Relaxed point defects in MgGeO3 (Pbca)

Each is one defect in a periodic cell, named by the atoms that it adds and removes. Nearby atoms may have rearranged, and its site needn't be the most stable one. Unless it was free, the lattice is the bulk crystal's, which may come from another functional.

Ga in place of one Ge atom (GaGe31Mg32O96, charge +3), loosely relaxed in r2SCAN:
160
Lattice="-5.3437 0 8.9467 5.3437 0 8.9467 0 18.8519 0" pbc="T T T"
O 0.039 12.801 1.411
Ge 0.157 14.535 1.438
O 0.751 17.771 1.619
O 0.851 5.779 1.841
O -0.879 15.235 2.695
O -0.726 8.34 2.886
O 1.748 1.209 2.959
O -0.081 3.34 2.998
Ge 1.004 8.892 3.027
O 0.924 10.65 3.009
Mg -1.842 2.322 3.089
Ge -0.215 5.089 3.09
Mg -0.859 11.726 3.059
Ge 1.713 18.307 3.077
O 2.484 3.534 4.261
O 0.123 12.975 4.322
Mg 0.885 2.256 4.431
Mg -1.824 7.128 4.369
O 1.764 8.097 4.357
Mg -0.854 16.533 4.419
O 0.916 17.527 4.397
O -0.875 1.294 4.581
O -1.812 10.731 4.558
Mg 1.777 11.724 4.558
O -0.187 5.847 4.651
O -2.483 15.294 4.698
Mg 1.92 16.415 5.743
Ge -2.903 4.34 5.848
Ge 2.509 4.321 5.793
Ge -1.631 0.493 5.92
O -2.761 6.072 5.911
O 2.564 6.051 5.887
Mg 0.817 7.135 5.86
O -0.973 8.193 5.924
Ge -1.05 9.954 5.895
Ge 0.176 13.762 5.861
Mg -3.514 16.502 5.898
O -3.382 1.022 6.021
O 1.937 1.183 5.99
O 0.679 10.503 6.039
O 0.112 15.531 5.968
O -1.689 17.582 5.966
O 0.863 3.56 6.315
O -3.588 13.021 6.277
O 1.794 13.105 6.318
O -1.827 3.648 7.136
O 3.523 3.605 7.083
O -0.887 13.106 7.128
O -0.787 0.989 7.419
Ga 0.863 1.804 7.367
O -1.996 10.497 7.357
O 3.351 10.508 7.357
Ge -4.334 0.514 7.48
Ge -0.246 4.378 7.506
O -0.082 6.078 7.548
Mg 3.487 7.123 7.521
Mg -1.87 7.156 7.534
O -3.655 8.21 7.486
O 1.695 8.199 7.477
Ge -3.733 9.967 7.5
Ge 1.623 9.961 7.501
Ge -2.547 13.68 7.55
O 2.701 15.586 7.518
O -4.399 17.609 7.481
Ge 2.833 13.811 7.577
O -2.722 15.43 7.566
Mg -0.987 16.385 7.551
O 2.207 18.585 8.322
O 0.168 3.113 8.731
O 1.951 1.03 8.824
O -3.603 1.28 8.843
Mg -1.846 2.186 8.815
O -2.82 5.913 8.791
O 2.514 5.873 8.761
O 0.871 10.744 8.842
O -4.504 10.753 8.83
Mg -0.893 11.702 8.841
Mg 4.43 11.734 8.833
O 0.232 15.456 8.807
Mg 3.693 2.303 8.862
O 5.303 15.505 8.929
Mg -4.493 7.142 9.037
O -0.888 8.106 9.039
O 4.434 8.104 9.035
O -1.779 17.504 9.034
O 5.221 3.541 9.083
Mg 0.885 7.159 9.06
O -2.566 12.903 9.089
O 2.782 13.012 9.11
Mg -3.577 16.572 9.067
O 3.676 17.492 9.093
Mg 1.899 16.481 9.235
Mg -4.463 2.346 10.332
O 2.569 3.28 10.299
O -2.656 3.367 10.309
Ge -2.879 5.116 10.324
Ge 2.471 5.052 10.279
Mg 1.818 11.742 10.349
O 0.055 12.804 10.329
Ge 0.219 14.534 10.299
O -0.928 1.206 10.39
O 4.392 1.217 10.413
Ge -1.66 8.885 10.373
Ge 3.679 8.895 10.37
O -1.732 10.64 10.39
O 3.603 10.654 10.387
Mg -3.54 11.71 10.35
Ge -0.996 18.295 10.351
Mg 0.807 2.299 10.525
O 1.952 8.335 10.523
O -3.396 8.358 10.508
O 0.742 17.788 10.535
Ge 4.406 18.332 10.5
O 0.812 5.672 10.684
O -3.556 15.211 10.753
O 1.809 15.223 10.858
O -0.88 15.244 11.499
O 3.5 5.727 11.566
O -1.821 5.79 11.589
O -0.718 8.345 11.837
O -1.917 17.78 11.84
O 0.934 10.649 11.941
O 3.38 17.768 11.863
O 1.722 1.215 11.988
Mg -1.825 2.303 12.005
O -0.087 3.357 11.995
Ge -0.209 5.111 12.04
Ge 1.01 8.894 11.982
Mg -0.862 11.713 11.981
O -2.623 12.758 11.951
O 2.725 12.769 11.995
Ge -2.452 14.487 11.966
Ge 1.641 18.313 12.029
Ge 2.869 14.498 12.107
O 0.107 12.946 13.229
O 2.511 3.502 13.284
Mg -1.816 7.144 13.306
O 1.77 8.104 13.315
Mg -0.847 16.535 13.277
O 0.899 17.504 13.344
O -0.897 1.313 13.537
O -1.818 10.741 13.503
Mg 1.768 11.695 13.5
O -2.457 15.267 13.512
Mg 0.854 2.286 13.562
O -0.153 5.896 13.574
Mg 0.815 7.134 14.83
Ge -1.061 9.954 14.839
Ge 0.149 13.732 14.765
O 0.063 15.483 14.829
O -1.766 17.64 14.838
Ge -1.721 0.56 14.864
O -0.99 8.196 14.865
O 0.672 10.485 14.974
O 0.856 3.61 15.271
O -0.886 13.139 16.089
O -0.734 1.036 16.334
O -0.092 6.076 16.448
Mg -0.822 16.543 16.356
Ge -0.209 4.345 16.496

Ga in place of one Ge atom (GaGe31Mg32O96, atomic moments summing to 0.8 μB), loosely relaxed in r2SCAN:
160
Lattice="-5.3437 0 8.9467 5.3437 0 8.9467 0 18.8519 0" pbc="T T T"
Mg 0.838 2.328 1.405
O 0.086 12.796 1.425
Ge 0.193 14.541 1.386
O 0.696 17.795 1.564
O 0.856 5.803 1.856
O -0.869 15.227 2.641
O -0.704 8.365 2.905
O 1.711 1.229 2.992
O -0.068 3.362 3.045
Ge 1.03 8.899 3.041
O 0.968 10.655 3.013
Ge 1.637 18.321 3.039
Mg -1.83 2.319 3.074
Ge -0.206 5.103 3.108
Mg -0.821 11.751 3.059
O 2.534 3.54 4.286
O 0.173 12.938 4.317
Mg -1.807 7.133 4.385
O 1.784 8.11 4.377
Mg -0.878 16.551 4.383
O 0.873 17.535 4.366
O -0.891 1.31 4.567
Mg 0.884 2.27 4.571
O -0.167 5.91 4.639
O -1.781 10.745 4.571
Mg 1.816 11.729 4.564
O -2.537 15.33 4.623
Ge 2.487 4.328 5.822
Ge 0.211 13.743 5.848
Ge -1.668 0.537 5.908
Ge -2.878 4.333 5.861
O -2.755 6.075 5.909
O 2.592 6.071 5.9
Mg 0.829 7.114 5.888
O -0.96 8.201 5.937
Ge -1.024 9.961 5.907
O 0.064 15.48 5.888
Mg -3.509 16.537 5.887
Mg 1.822 16.553 5.903
O -1.736 17.626 5.91
O -3.416 1.058 6.019
O 1.987 1.12 6.001
O 0.712 10.486 6.044
O 0.864 3.642 6.257
O -3.527 13.048 6.321
O 1.819 13.047 6.317
O 3.529 3.647 7.102
O -1.818 3.661 7.135
O -0.856 13.038 7.093
Ga 0.961 0.503 7.444
O -0.816 1.073 7.388
O -1.96 10.488 7.379
O 3.382 10.488 7.377
Ge -4.338 0.541 7.5
Ge -0.185 4.313 7.514
O -0.077 6.053 7.539
Mg -1.846 7.11 7.541
Mg 3.499 7.114 7.534
O -3.634 8.208 7.494
O 1.709 8.201 7.493
Ge -3.696 9.966 7.517
Ge 1.647 9.961 7.516
O -2.604 15.491 7.515
O 2.759 15.487 7.52
Mg -0.827 16.545 7.525
O -4.396 17.634 7.489
O 0.941 17.561 7.481
Ge 2.884 13.747 7.567
Ge -2.454 13.75 7.564
O -3.584 1.327 8.839
Mg -1.802 2.245 8.817
Mg 3.568 2.331 8.847
O -2.838 5.922 8.804
O 2.521 5.912 8.802
O 0.128 15.303 8.789
O -5.224 15.373 8.817
O 1.765 1.383 8.86
O 0.891 10.744 8.853
O -4.452 10.751 8.852
Mg -0.857 11.73 8.856
Mg 4.484 11.73 8.855
O -0.022 3.392 8.999
Mg -4.479 7.138 9.043
Mg 0.871 7.132 9.047
O -0.882 8.105 9.047
O 4.457 8.111 9.047
Mg -3.548 16.558 9.034
Mg 1.772 16.553 9.007
O -1.799 17.525 9.05
O 3.515 17.599 9.025
O 5.194 3.547 9.104
O 2.838 12.941 9.097
O -2.498 12.95 9.098
O -2.708 3.37 10.342
Ge -2.883 5.113 10.332
Ge 2.473 5.109 10.333
Ge 0.192 14.528 10.33
O -0.958 1.225 10.405
O 4.369 1.236 10.396
Mg 0.834 2.308 10.441
O 2.599 3.364 10.39
Ge -1.641 8.897 10.378
Ge 3.701 8.897 10.382
O -1.705 10.653 10.403
O 3.638 10.653 10.405
Mg 1.851 11.75 10.361
Mg -3.491 11.757 10.359
O 0.086 12.782 10.387
Ge -1.035 18.317 10.373
Ge 4.313 18.327 10.379
O -3.375 8.364 10.52
O 1.968 8.36 10.525
O 0.711 17.816 10.504
O 0.844 5.779 10.767
O -3.538 15.228 10.785
O 1.802 15.229 10.781
O -1.813 5.812 11.577
O 3.527 5.802 11.592
O -0.866 15.229 11.584
O -0.703 8.366 11.85
O -1.972 17.794 11.847
O 3.372 17.785 11.838
O 1.722 1.219 11.97
Mg -1.836 2.307 12
O -0.077 3.37 11.989
Ge -0.211 5.113 12.045
Ge 1.03 8.899 11.993
O 0.968 10.655 11.967
Mg -0.82 11.754 12.008
O -2.585 12.793 11.989
O 2.758 12.789 11.987
Ge -2.477 14.539 12.044
Ge 2.861 14.534 12.037
Ge 1.639 18.31 11.994
O 2.522 3.519 13.283
Mg -1.807 7.138 13.327
O 1.785 8.108 13.325
O 0.169 12.95 13.271
Mg -0.883 16.557 13.334
O 0.874 17.521 13.316
O -0.864 1.315 13.498
Mg 0.872 2.292 13.529
O -1.779 10.749 13.515
Mg 1.815 11.733 13.515
O -0.159 5.911 13.577
O -2.532 15.342 13.574
Ge -1.666 0.554 14.829
Mg 0.827 7.119 14.838
Ge 0.213 13.751 14.804
O -0.962 8.207 14.876
Ge -1.024 9.965 14.852
O 0.071 15.492 14.858
O -1.713 17.641 14.871
O 0.711 10.491 14.991
O 0.86 3.636 15.267
O -0.851 13.049 16.054
O -0.725 1.079 16.312
Ge -0.203 4.339 16.513
O -0.08 6.08 16.461
Mg -0.846 16.556 16.465

Ga in place of one Ge atom (GaGe31Mg32O96, charge +2, atomic moments summing to 0.8 μB), loosely relaxed in r2SCAN:
160
Lattice="-5.3437 0 8.9467 5.3437 0 8.9467 0 18.8519 0" pbc="T T T"
Mg 0.804 2.341 1.395
Ge 0.174 14.418 1.501
O 0.088 12.687 1.567
O 0.689 17.758 1.556
O 0.847 5.818 1.815
O -0.818 15.115 2.785
O -0.746 8.343 2.876
Mg -0.923 11.521 2.903
O 1.682 1.243 2.987
O -0.107 3.376 3.008
Ge 0.998 8.806 2.992
O 0.918 10.591 2.993
Ge 1.615 18.348 3.025
Ge -0.221 5.117 3.061
O 2.481 3.532 4.29
O 0.833 17.563 4.341
Mg -1.827 7.103 4.37
O 1.79 8.118 4.356
O -0.918 1.337 4.537
Mg 0.827 2.334 4.532
Mg 1.95 11.388 4.456
Mg -0.885 16.526 4.459
O -0.164 5.919 4.591
O -1.691 10.829 4.582
O -2.593 15.359 4.646
O 1.513 13.068 5.382
Ge -2.901 4.316 5.829
Ge 2.44 4.313 5.831
Mg 1.8 16.605 5.806
Ge -1.693 0.592 5.878
O -2.76 6.057 5.883
O 2.576 6.056 5.881
Mg 0.818 7.091 5.866
O -0.962 8.204 5.898
Ge -0.986 9.954 5.894
O -1.798 17.683 5.918
O -3.438 1.07 6.028
O 1.923 1.099 6.012
O 0.763 10.458 5.991
O 0.063 15.654 6.023
O 0.829 3.622 6.29
O -3.516 13.078 6.253
O 1.732 12.972 6.703
O -1.839 3.618 7.079
O 3.507 3.602 7.071
Ga 0.429 14.301 7.11
O -0.882 13.043 7.2
O 3.404 10.458 7.303
O -0.751 1.082 7.357
O -1.947 10.482 7.35
Mg 4.449 16.752 7.448
Ge -4.348 0.553 7.511
Ge 0.995 0.608 7.496
Ge -0.233 4.32 7.54
O -0.096 6.062 7.48
Mg -1.852 7.09 7.509
Mg 3.487 7.063 7.497
O -3.631 8.175 7.462
O 1.712 8.188 7.475
Ge -3.668 9.923 7.499
Ge 1.665 9.938 7.488
O 2.685 15.506 7.515
Mg -0.901 16.739 7.477
O -4.418 17.623 7.539
O 0.949 17.698 7.518
Ge -2.497 13.73 7.568
O -2.665 15.491 7.584
Ge 3.595 14.124 8.084
O 1.768 1.343 8.844
Mg -1.838 2.33 8.835
Mg 3.511 2.323 8.846
O -2.832 5.895 8.767
O 2.499 5.893 8.766
O -4.453 10.702 8.826
O 0.906 10.786 8.785
Mg 4.445 11.528 8.762
Mg -0.916 11.696 8.807
O 5.028 15.052 8.847
O 0.203 15.277 8.752
O -3.572 1.3 8.851
Mg -4.488 7.079 8.989
Mg 0.84 7.094 9.009
O -0.891 8.115 9.006
O 4.457 8.073 8.992
O -0.183 3.528 9.075
O 5.164 3.511 9.069
O -2.629 12.937 9.106
Mg -3.482 16.639 9.088
Mg 1.776 16.703 9.064
O 3.566 17.533 9.054
O -1.754 17.551 9.062
O 2.983 12.945 9.177
Mg 0.807 2.349 10.346
Ge -2.888 5.112 10.307
Ge 2.451 5.108 10.305
Ge 3.655 8.783 10.331
O 3.585 10.553 10.318
Mg -3.502 11.679 10.33
Mg 1.848 11.708 10.32
O 0.1 12.77 10.32
O 4.366 1.23 10.396
O -0.972 1.256 10.389
O -2.778 3.37 10.358
O 2.575 3.367 10.367
Ge -1.643 8.87 10.357
O -1.71 10.636 10.389
Ge 0.244 14.499 10.354
Ge 4.305 18.335 10.396
Ge -1.024 18.366 10.397
O 1.92 8.321 10.486
O -3.387 8.354 10.474
O 0.692 17.774 10.541
O -3.581 15.193 10.675
O 0.838 5.797 10.752
O 1.844 15.194 10.776
O 3.514 5.817 11.547
O -0.908 15.247 11.458
O -1.827 5.809 11.556
O -0.713 8.351 11.828
O 3.357 17.747 11.835
O -1.996 17.797 11.825
O 1.005 10.643 11.931
O 1.695 1.223 11.956
Mg 3.472 2.347 11.983
Mg -1.874 2.354 11.978
O -0.102 3.367 11.958
Ge -0.216 5.108 12.009
Ge 1.016 8.875 11.967
Mg -0.778 11.732 11.95
O -2.626 12.772 11.957
O 2.8 12.762 12.003
Ge -2.485 14.521 11.98
Ge 1.64 18.325 12.012
Ge 2.849 14.506 12.104
O 2.486 3.53 13.239
O 0.196 13.006 13.172
Mg -1.815 7.091 13.304
O 1.789 8.128 13.313
Mg -0.913 16.604 13.288
O 0.846 17.529 13.323
O -1.63 10.676 13.442
O -0.911 1.335 13.474
Mg 0.834 2.328 13.485
O -0.159 5.898 13.544
Mg 1.833 11.71 13.514
O -2.536 15.395 13.468
Ge 0.23 13.77 14.724
Ge -1.687 0.597 14.815
Mg 0.826 7.075 14.804
Ge -0.954 9.898 14.823
Mg 1.791 16.56 14.848
O -1.764 17.678 14.828
O -0.948 8.155 14.853
O 0.01 15.506 14.895
O 0.752 10.487 14.978
O 0.837 3.611 15.232
O -0.83 13.022 15.966
O -0.746 1.041 16.308
O -0.09 6.041 16.424
Ge -0.228 4.301 16.479

Ag in place of one Mg atom (AgGe32Mg31O96, charge -1), relaxed in r2SCAN:
160
Lattice="-5.3437 0 8.9467 5.3437 0 8.9467 0 18.8519 0" pbc="T T T"
Mg 0.819 2.318 1.415
O 0.09 12.78 1.434
Ge 0.208 14.525 1.382
O 0.675 17.746 1.577
O 0.87 5.862 1.86
O -0.849 15.211 2.639
O -0.198 3.406 2.845
O -0.714 8.381 2.911
Ge 1.024 8.896 3.043
O 0.966 10.655 3.022
Ge 1.642 18.324 3.027
Ge -0.217 5.116 3.071
Mg -0.819 11.749 3.061
O -1.17 1.026 4.337
O 0.171 12.945 4.322
Mg -1.811 7.12 4.379
O 1.774 8.109 4.379
Mg -0.865 16.569 4.381
O 0.9 17.524 4.37
O -0.17 5.878 4.632
O -1.778 10.755 4.573
Mg 1.812 11.729 4.569
O -2.504 15.312 4.635
Ag 0.628 2.314 4.751
Ge -2.814 4.323 5.829
Ge 2.526 4.368 5.84
Ge -1.693 0.476 5.868
O -2.749 6.072 5.893
O 2.595 6.122 5.947
Mg 0.821 7.096 5.897
O -0.964 8.205 5.924
Ge -1.024 9.96 5.904
Ge 0.211 13.748 5.854
O 0.092 15.488 5.904
Mg -3.497 16.521 5.891
Mg 1.855 16.545 5.885
O 0.709 10.493 6.045
O -1.723 17.569 5.966
O -3.411 1.041 6.054
O 2.062 1.003 6.141
O -3.529 13.033 6.326
O 1.811 13.037 6.326
O 1.036 3.691 6.561
O 3.618 3.621 7.041
O -1.738 3.645 7.075
O -0.857 13.04 7.097
O -0.705 1.061 7.292
O -1.962 10.49 7.375
O 3.383 10.498 7.378
Ge -4.302 0.517 7.54
Ge 1.028 0.524 7.523
O -0.099 6.117 7.539
Mg -1.86 7.112 7.539
Mg 3.493 7.102 7.542
O -3.638 8.207 7.49
O 1.706 8.218 7.505
Ge -3.697 9.962 7.515
Ge 1.648 9.969 7.518
O -2.591 15.474 7.528
O 2.754 15.482 7.513
Mg -0.829 16.529 7.544
O -4.373 17.607 7.503
O 0.95 17.612 7.503
Ge -0.169 4.373 7.636
Ge -2.461 13.736 7.57
Ge 2.881 13.743 7.567
Mg 3.518 2.32 8.812
O -2.856 5.906 8.78
O 2.498 5.931 8.813
O -4.451 10.754 8.848
O 0.894 10.763 8.85
O -5.182 15.307 8.788
O 0.162 15.311 8.79
O -3.536 1.316 8.855
O 1.743 1.327 8.874
Mg -1.816 2.324 8.857
Mg -0.858 11.725 8.86
Mg 4.485 11.727 8.856
Mg -4.488 7.12 9.036
O -0.893 8.128 9.049
O 4.457 8.116 9.046
Mg -3.539 16.548 9.047
Mg 1.804 16.556 9.04
O -1.793 17.522 9.049
O 3.556 17.52 9.011
O 5.204 3.512 9.065
Mg 0.859 7.142 9.056
O -2.5 12.935 9.102
O 2.845 12.945 9.102
O -0.222 3.577 9.17
O 4.357 1.21 10.349
O 2.557 3.378 10.341
Ge -2.886 5.124 10.329
Ge 2.455 5.122 10.344
Ge 0.208 14.526 10.329
O -0.97 1.23 10.384
Mg 0.791 2.332 10.363
O -2.771 3.386 10.373
Ge -1.646 8.899 10.391
Ge 3.696 8.894 10.382
O -1.704 10.659 10.409
O 3.64 10.654 10.403
Mg -3.491 11.744 10.365
Mg 1.854 11.75 10.365
O 0.089 12.783 10.383
Ge -1.046 18.329 10.383
Ge 4.297 18.308 10.358
O -3.385 8.389 10.513
O 1.958 8.382 10.521
O 0.681 17.769 10.52
O 0.86 5.825 10.822
O -3.524 15.212 10.785
O 1.817 15.215 10.785
O -1.778 5.893 11.495
O 3.523 5.857 11.57
O -0.853 15.21 11.586
O -3.567 1.193 11.815
O 3.327 17.708 11.778
O -1.965 17.752 11.847
O 1.651 1.226 11.93
Mg 3.461 2.311 11.938
O -0.711 8.396 11.869
O -0.084 3.367 11.994
Ge -0.241 5.105 12.039
Ge 1.027 8.9 11.999
O 0.972 10.659 11.968
Mg -0.82 11.747 12.009
O -2.584 12.783 11.991
O 2.762 12.786 11.988
Ge -2.466 14.528 12.044
Ge 2.881 14.532 12.04
Ge 1.632 18.323 11.975
Mg -1.903 2.348 12.051
O 2.542 3.514 13.246
O -2.68 3.809 13.169
Mg -1.822 7.12 13.34
O 1.788 8.12 13.333
O 0.172 12.941 13.269
Mg -0.853 16.546 13.315
O 0.9 17.523 13.321
O -0.889 1.329 13.528
Mg 0.867 2.307 13.51
O -1.781 10.757 13.524
Mg 1.817 11.73 13.513
O -0.181 5.922 13.566
O -2.505 15.312 13.583
Mg 0.82 7.094 14.829
Ge 0.212 13.737 14.803
O 0.092 15.476 14.849
Ge -1.593 0.499 14.868
O -0.958 8.213 14.88
Ge -1.024 9.965 14.855
O -1.665 17.589 14.868
O 0.711 10.497 14.992
O 0.927 3.637 15.25
O -0.859 13.039 16.045
O -0.681 1.039 16.343
Ge -0.152 4.322 16.489
O -0.077 6.074 16.456
Mg -0.82 16.522 16.476

Ag in place of one Mg atom (AgGe32Mg31O96, atomic moments summing to 0.9 μB), relaxed in r2SCAN:
160
Lattice="-5.3437 0 8.9467 5.3437 0 8.9467 0 18.8519 0" pbc="T T T"
Mg 0.824 2.295 1.383
O 0.088 12.787 1.431
Ge 0.208 14.53 1.375
O 0.683 17.745 1.552
O 0.863 5.837 1.846
O -0.856 15.229 2.623
O -0.172 3.391 2.9
O -0.711 8.368 2.909
Ge 1.024 8.898 3.043
O 0.965 10.655 3.019
Ge 1.653 18.288 3.003
Ge -0.222 5.133 3.069
Mg -0.82 11.752 3.059
O 2.463 3.597 4.339
O 0.169 12.951 4.316
Mg -1.814 7.131 4.385
O 1.773 8.098 4.374
Mg -0.855 16.551 4.371
O 0.896 17.537 4.362
O -1.011 1.204 4.462
Ag 0.738 2.349 4.628
O -0.17 5.864 4.639
O -1.781 10.751 4.567
Mg 1.813 11.731 4.563
O -2.502 15.325 4.622
Ge -2.826 4.326 5.842
Ge -1.664 0.503 5.908
Ge 2.481 4.356 5.925
O -2.749 6.073 5.9
O 2.593 6.095 5.921
Mg 0.816 7.111 5.891
O -0.965 8.207 5.922
Ge -1.025 9.965 5.901
Ge 0.211 13.748 5.852
O 0.09 15.491 5.9
Mg -3.495 16.52 5.878
Mg 1.853 16.536 5.879
O -1.707 17.602 5.935
O -3.389 1.045 6.032
O 0.71 10.493 6.038
O 2.016 1.025 6.108
O -3.529 13.04 6.318
O 1.813 13.04 6.319
O 0.99 3.655 6.6
O -1.757 3.638 7.093
O 3.622 3.61 7.056
O -0.856 13.044 7.095
O -0.694 1.078 7.331
O -1.961 10.49 7.374
O 3.385 10.495 7.376
Ge -4.309 0.517 7.512
Ge 1.034 0.524 7.536
O -0.099 6.118 7.536
Mg -1.858 7.129 7.537
Mg 3.499 7.118 7.539
O -3.638 8.208 7.491
O 1.711 8.216 7.491
Ge -3.697 9.966 7.513
Ge 1.649 9.972 7.511
O -2.585 15.482 7.511
O 2.755 15.484 7.508
Mg -0.823 16.521 7.534
O -4.373 17.611 7.482
O 0.955 17.618 7.498
Ge -2.462 13.74 7.563
Ge 2.88 13.742 7.563
Ge -0.207 4.383 7.668
O -3.545 1.326 8.823
Mg 3.527 2.315 8.827
O -2.839 5.902 8.788
O 2.49 5.913 8.785
O -4.452 10.751 8.849
O 0.892 10.755 8.847
O -5.179 15.314 8.781
O 0.161 15.318 8.789
O 1.76 1.336 8.873
Mg -1.817 2.313 8.863
Mg -0.858 11.729 8.855
Mg 4.486 11.73 8.855
Mg -4.48 7.136 9.039
Mg 0.863 7.164 9.045
O -0.895 8.124 9.048
Mg -3.533 16.539 9.028
Mg 1.808 16.541 9.034
O -1.789 17.535 9.031
O 3.551 17.525 9.021
O 5.193 3.523 9.092
O 4.454 8.107 9.05
O -2.502 12.946 9.099
O 2.842 12.95 9.101
O -0.24 3.588 9.203
Ge -2.883 5.11 10.327
Ge 2.455 5.124 10.325
Ge 0.208 14.525 10.326
O -0.958 1.223 10.388
O 4.366 1.216 10.37
Mg 0.796 2.332 10.37
O -2.781 3.368 10.394
O 2.56 3.38 10.353
Ge -1.649 8.904 10.386
Ge 3.698 8.898 10.382
O -1.706 10.661 10.407
O 3.64 10.655 10.403
Mg -3.493 11.75 10.36
Mg 1.853 11.748 10.36
O 0.089 12.782 10.378
Ge -1.032 18.318 10.372
Ge 4.305 18.309 10.36
O -3.383 8.376 10.518
O 1.961 8.375 10.518
O 0.702 17.782 10.508
O 0.857 5.826 10.806
O -3.527 15.224 10.783
O 1.814 15.226 10.785
O -1.818 5.81 11.575
O 3.519 5.841 11.565
O -0.854 15.214 11.579
O -3.561 1.168 11.79
O -1.951 17.747 11.838
O 3.362 17.777 11.826
Mg 3.447 2.317 11.943
O -0.712 8.371 11.855
O 1.678 1.228 11.954
Mg -1.874 2.311 12.012
O -0.106 3.369 12.02
Ge -0.213 5.114 12.042
Ge 1.024 8.897 11.993
O 0.967 10.654 11.964
Mg -0.821 11.749 12.006
O -2.586 12.785 11.986
O 2.76 12.788 11.985
Ge -2.466 14.528 12.036
Ge 2.881 14.531 12.033
Ge 1.635 18.32 11.977
O 2.534 3.518 13.257
Mg -1.812 7.135 13.332
O 1.779 8.105 13.325
O 0.169 12.943 13.264
Mg -0.854 16.536 13.316
O 0.892 17.529 13.318
O -0.899 1.334 13.522
Mg 0.863 2.31 13.521
O -1.783 10.748 13.516
Mg 1.814 11.73 13.509
O -0.178 5.906 13.581
O -2.51 15.321 13.571
Mg 0.822 7.105 14.834
Ge 0.209 13.738 14.8
O 0.09 15.48 14.844
Ge -1.617 0.508 14.856
O -0.962 8.208 14.878
Ge -1.024 9.965 14.851
O -1.685 17.603 14.865
O 0.711 10.493 14.987
O 0.921 3.627 15.271
O -0.859 13.041 16.045
O -0.692 1.045 16.328
Ge -0.148 4.328 16.51
O -0.076 6.075 16.463
Mg -0.822 16.52 16.472
